Relaxed crystal structures

Mg3Te4 (R-3m), relaxed in r2SCAN+rVV10:
{"group": "R-3m", "cell": {"a": 4.158, "c": 38.028}, "sites": [["Mg", "3a", 0, 0, 0], ["Mg", "6c", 0, 0, 0.4245], ["Te", "6c", 0, 0, 0.1353], ["Te", "6c", 0, 0, 0.2881]]}

LiSc2Te4 (R-3m), relaxed in r2SCAN+rVV10:
{"group": "R-3m", "cell": {"a": 4.059, "c": 40.839}, "sites": [["Li", "3a", 0, 0, 0], ["Sc", "6c", 0, 0, 0.4202], ["Te", "6c", 0, 0, 0.1279], ["Te", "6c", 0, 0, 0.2896]]}

In2Sn2Te3 (R-3m), relaxed in r2SCAN+rVV10:
{"group": "R-3m", "cell": {"a": 4.501, "c": 37.438}, "sites": [["Te", "3a", 0, 0, 0], ["Te", "6c", 0, 0, 0.4299], ["In", "6c", 0, 0, 0.1424], ["Sn", "6c", 0, 0, 0.2855]]}

Tl2Sn2Te3 (R-3m), relaxed in r2SCAN+rVV10:
{"group": "R-3m", "cell": {"a": 4.561, "c": 38.42}, "sites": [["Te", "3a", 0, 0, 0], ["Te", "6c", 0, 0, 0.4254], ["Tl", "6c", 0, 0, 0.1388], ["Sn", "6c", 0, 0, 0.2874]]}

Tl2Ca2Te3 (R-3m), relaxed in r2SCAN+rVV10:
{"group": "R-3m", "cell": {"a": 4.548, "c": 39.272}, "sites": [["Te", "3a", 0, 0, 0], ["Te", "6c", 0, 0, 0.4254], ["Tl", "6c", 0, 0, 0.1382], ["Ca", "6c", 0, 0, 0.2872]]}

Tl2Ca2Te3 (R-3m), relaxed in r2SCAN:
{"group": "R-3m", "cell": {"a": 4.571, "c": 40.171}, "sites": [["Te", "3a", 0, 0, 0], ["Te", "6c", 0, 0, 0.424], ["Tl", "6c", 0, 0, 0.1361], ["Ca", "6c", 0, 0, 0.288]]}

LiIr2Te4 (R-3m), relaxed in r2SCAN+rVV10:
{"group": "R-3m", "cell": {"a": 3.984, "c": 35.547}, "sites": [["Li", "3a", 0, 0, 0], ["Ir", "6c", 0, 0, 0.4246], ["Te", "6c", 0, 0, 0.1289], ["Te", "6c", 0, 0, 0.2805]]}

LiIr2Te4 (P-3m1), relaxed in r2SCAN+rVV10:
{"group": "P-3m1", "cell": {"a": 4.053, "c": 11.064}, "sites": [["Li", "1a", 0, 0, 0], ["Ir", "2c", 0, 0, 0.259], ["Te", "2d", "1/3", "2/3", 0.1452], ["Te", "2d", "1/3", "2/3", 0.6208]]}

NaCr2Te4 (R-3m), relaxed in r2SCAN+rVV10:
{"group": "R-3m", "cell": {"a": 3.963, "c": 39.975}, "sites": [["Na", "3a", 0, 0, 0], ["Cr", "6c", 0, 0, 0.4266], ["Te", "6c", 0, 0, 0.1303], ["Te", "6c", 0, 0, 0.2783]]}

RbCr2Te4 (R-3m), relaxed in r2SCAN+D4:
{"group": "R-3m", "cell": {"a": 4.041, "c": 42.443}, "sites": [["Rb", "3a", 0, 0, 0], ["Cr", "6c", 0, 0, 0.4322], ["Te", "6c", 0, 0, 0.133], ["Te", "6c", 0, 0, 0.2692]]}

KCr2Te4 (R-3m), relaxed in r2SCAN+rVV10:
{"group": "R-3m", "cell": {"a": 4.015, "c": 41.566}, "sites": [["K", "3a", 0, 0, 0], ["Cr", "6c", 0, 0, 0.4304], ["Te", "6c", 0, 0, 0.1322], ["Te", "6c", 0, 0, 0.272]]}

KCr2Te4 (Pmmn), relaxed in r2SCAN+rVV10:
{"group": "Pmmn", "origin": 2, "cell": {"a": 7.678, "b": 17.149, "c": 6.686}, "sites": [["K", "2a", 0.25, 0.25, 0.1423], ["K", "2b", 0.25, 0.75, 0.4851], ["Cr", "4c", 0, 0, 0], ["Cr", "4e", 0.25, 0.5016, 0.4962], ["Te", "4e", 0.25, 0.0911, 0.8255], ["Te", "4e", 0.25, 0.593, 0.1603], ["Te", "8g", 0.0014, 0.0918, 0.3327]]}

KCr2Te4 (P21/m), relaxed in r2SCAN+rVV10:
{"group": "P2_1/m", "cell": {"a": 6.674, "b": 7.693, "c": 8.87, "beta": 104.96}, "sites": [["K", "2e", 0.6853, 0.25, 0.4999], ["Cr", "2a", 0, 0, 0], ["Cr", "2e", 0.505, 0.25, 0.0033], ["Te", "4f", 0.3962, -0.0014, 0.1836], ["Te", "2e", 0.9041, 0.25, 0.1862], ["Te", "2e", 0.1119, 0.25, 0.8178]]}
